Relaxed structures: I41/a BaMoO4(001) on P42/nmc ZrO2(001)

2 cells of BaMoO4(001) on 5 of ZrO2(001), with [1-10] along [120]; the film is strained by +1.7% and +1.7% in the plane and −2.7% along its normal. The learned potential PET-MAD placed the film on the substrate, for up to three pairs of terminations. DFT then relaxed up to 6 Å on each side of the interface, with the rest of the substrate held and the rest of the film rigid, and the same atoms of each slab alone.

The interface (12 Ba, 12 Mo, 118 O and 35 Zr atoms), relaxed in r2SCAN+rVV10:
177
Lattice="3.5958 7.1917 0 -7.1917 3.5958 0 0 0 50.4" pbc="T T F"
O -5.412 3.603 7.06
O -1.817 3.603 7.06
O 1.779 3.603 7.06
O -1.817 7.199 7.06
O 1.779 7.199 7.06
Zr -1.815 1.804 8.008
Zr -5.41 5.4 8.008
Zr -1.815 5.4 8.008
Zr 1.781 5.4 8.008
Zr -1.815 8.995 8.008
O -3.612 1.808 8.945
O -0.016 1.808 8.945
O -3.612 5.404 8.945
O -0.016 5.404 8.945
O -3.612 9 8.945
O -5.41 3.605 9.677
O -1.815 3.605 9.677
O 1.781 3.605 9.677
O -1.815 7.201 9.677
O 1.781 7.201 9.677
Zr -3.615 3.597 10.647
Zr -0.019 3.597 10.647
Zr -3.615 7.193 10.647
Zr -0.019 7.193 10.647
Zr 3.577 7.193 10.647
O -0.006 1.799 11.653
O -3.602 5.395 11.653
O -0.006 5.395 11.653
O -3.602 8.991 11.653
O -0.006 8.991 11.653
O -5.395 3.596 12.257
O -1.799 3.596 12.257
O 1.796 3.596 12.257
O -1.8 7.192 12.257
O 1.796 7.192 12.257
Zr -1.798 1.798 13.267
Zr -5.394 5.394 13.267
Zr -1.798 5.394 13.267
Zr 1.798 5.394 13.267
Zr -1.798 8.99 13.267
O -3.596 1.798 14.308
O 0 1.798 14.308
O -3.596 5.394 14.308
O 0 5.394 14.308
O -3.596 8.99 14.308
O -5.394 3.596 14.826
O -1.798 3.596 14.826
O 1.798 3.596 14.826
O -1.798 7.192 14.826
O 1.798 7.192 14.826
Zr 0 0 15.868
Zr -3.596 3.596 15.868
Zr 0 3.596 15.868
Zr -3.596 7.192 15.868
Zr 0 7.192 15.868
O -3.596 1.798 16.909
O 0 1.798 16.909
O -3.596 5.394 16.909
O 0 5.394 16.909
O -3.596 8.99 16.909
O -5.394 3.596 17.427
O -1.798 3.596 17.427
O 1.798 3.596 17.427
O -1.798 7.192 17.427
O 1.798 7.192 17.427
Zr -1.798 1.798 18.468
Zr -5.394 5.394 18.468
Zr -1.798 5.394 18.468
Zr 1.798 5.394 18.468
Zr -1.798 8.99 18.468
O -3.602 1.813 19.481
O 0.002 1.799 19.483
O -3.594 5.375 19.487
O 0.007 5.392 19.484
O -3.599 9.005 19.516
O -5.405 3.592 20.033
O -1.794 3.593 20.058
O -5.381 7.202 20.092
O -1.808 7.199 20.058
O 1.783 7.191 20.096
Zr -3.601 3.629 21.044
Zr 0.006 3.63 21.077
Zr -0.031 7.15 21.106
Zr -3.572 7.221 21.103
Zr -3.596 10.739 21.07
O -0.235 5.386 22.024
O -3.56 1.796 22.061
O -0.046 1.786 22.063
O -3.617 5.432 22.057
O -3.625 8.975 22.135
O -5.387 3.616 22.622
O -1.913 3.632 22.749
O 1.633 3.659 22.809
O 1.826 7.073 22.814
O -1.786 7.265 22.768
Zr -1.768 1.773 23.528
Zr -5.52 5.368 23.717
Zr -1.905 5.433 23.693
Zr -1.606 9.087 23.713
Zr 2.009 5.3 23.897
O -0.008 5.781 24.568
O -3.778 5.869 24.551
O -0.149 1.952 24.704
O 0.182 8.884 24.708
O -3.303 8.77 24.757
O -5.263 3.669 25.21
O 1.526 4.425 25.837
O -1.83 4.636 25.762
Mo -0.141 4.972 26.471
O 2.933 7.048 26.566
Mo -6.131 3.463 26.791
Ba -3.589 6.942 26.885
Ba -2.241 1.875 27.019
O -0.161 6.493 27.353
O -2.025 9.15 27.607
O -0.326 3.692 27.707
O -5.6 4.841 27.759
O 2.209 4.8 29.059
O -2.664 5.807 29.139
O -0.923 0.502 29.201
O -3.284 2.926 29.163
Ba 0.659 2.614 29.984
Ba -1.182 7.96 30.044
Mo -2.97 4.373 30.133
Mo 2.431 6.201 30.114
O -1.534 4.039 31.097
O -4.407 4.699 31.097
O 0.987 6.497 31.097
O -3.332 9.433 31.097
O -0.634 1.343 32.189
O -3.509 1.999 32.188
O 1.885 3.797 32.188
O -2.432 6.737 32.189
Mo -2.073 1.668 33.18
Ba -5.669 3.469 33.177
Ba -0.275 5.267 33.177
Mo -3.87 7.062 33.18
O -1.742 3.105 34.171
O -4.199 5.622 34.169
O 1.195 7.42 34.169
O -3.54 8.499 34.171
O 0.294 1.127 35.261
O 0.955 4.004 35.255
O -1.504 6.521 35.261
O -0.843 9.398 35.255
Mo 0.625 2.568 36.248
Mo -1.173 7.962 36.248
Ba -2.972 4.366 36.251
Ba 2.421 6.164 36.251
O -0.811 2.902 37.241
O -5.13 5.837 37.24
O 0.263 7.635 37.24
O -2.609 8.295 37.241
O 0.087 0.201 38.331
O -4.23 3.141 38.332
O 1.164 4.939 38.332
O -1.711 5.595 38.331
Ba -2.071 1.673 39.323
Mo -5.668 3.468 39.321
Mo -0.274 5.266 39.321
Ba -3.869 7.066 39.323
O -0.586 3.814 40.299
O -5.353 4.919 40.299
O 0.04 6.717 40.299
O -2.383 9.207 40.299
O -0.801 0.47 41.406
O -3.34 2.866 41.412
O 2.054 4.664 41.412
O -2.599 5.864 41.406
Mo -2.967 4.366 42.334
Mo 2.427 6.164 42.334
Ba 0.628 2.569 42.394
Ba -1.17 7.962 42.394
O -1.568 3.983 43.319
O -4.361 4.755 43.324
O 1.033 6.553 43.324
O -3.366 9.377 43.319

The strained slab of I41/a BaMoO4(001) alone (12 Ba, 12 Mo and 48 O atoms), relaxed in r2SCAN+rVV10:
72
Lattice="3.5958 7.1917 0 -7.1917 3.5958 0 0 0 30.24" pbc="T T F"
O 0.127 0.258 6.529
O -4.288 3.094 6.528
O 1.106 4.892 6.528
O -1.671 5.652 6.529
Ba -2.078 1.68 7.446
Ba -3.876 7.074 7.446
Mo -5.675 3.476 7.526
Mo -0.281 5.274 7.526
O -5.302 4.978 8.447
O 0.091 6.776 8.447
O -0.652 3.776 8.453
O -2.45 9.169 8.453
O -0.859 0.431 9.53
O -3.293 2.927 9.53
O 2.1 4.725 9.53
O -2.657 5.825 9.53
Ba 0.622 2.578 10.519
Mo -2.973 4.376 10.512
Mo 2.421 6.174 10.512
Ba -1.176 7.971 10.519
O -1.537 4.046 11.503
O -4.409 4.707 11.503
O 0.985 6.504 11.503
O -3.335 9.44 11.503
O -0.637 1.35 12.595
O -3.511 2.006 12.594
O 1.882 3.804 12.594
O -2.434 6.744 12.595
Mo -2.075 1.675 13.586
Ba -5.672 3.476 13.583
Ba -0.278 5.274 13.583
Mo -3.873 7.069 13.586
O -1.745 3.112 14.577
O -4.201 5.629 14.576
O 1.192 7.427 14.576
O -3.543 8.506 14.577
O 0.291 1.134 15.668
O 0.952 4.011 15.661
O -1.506 6.528 15.668
O -0.846 9.405 15.661
Mo 0.622 2.575 16.654
Ba -2.975 4.373 16.658
Ba 2.419 6.171 16.658
Mo -1.176 7.969 16.654
O -0.813 2.909 17.647
O -5.133 5.844 17.647
O 0.261 7.642 17.647
O -2.611 8.302 17.647
O 0.085 0.208 18.738
O -4.232 3.148 18.739
O 1.161 4.946 18.739
O -1.713 5.601 18.738
Ba -2.074 1.68 19.729
Mo -5.67 3.475 19.727
Mo -0.277 5.273 19.727
Ba -3.872 7.074 19.729
O -0.588 3.821 20.705
O -5.356 4.926 20.705
O 0.038 6.724 20.705
O -2.386 9.214 20.705
O -0.804 0.477 21.813
O -3.342 2.873 21.818
O 2.052 4.671 21.818
O -2.602 5.871 21.813
Mo -2.969 4.373 22.74
Mo 2.424 6.171 22.74
Ba 0.625 2.576 22.8
Ba -1.172 7.969 22.8
O -1.571 3.99 23.725
O -4.363 4.762 23.73
O 1.03 6.56 23.73
O -3.369 9.384 23.725
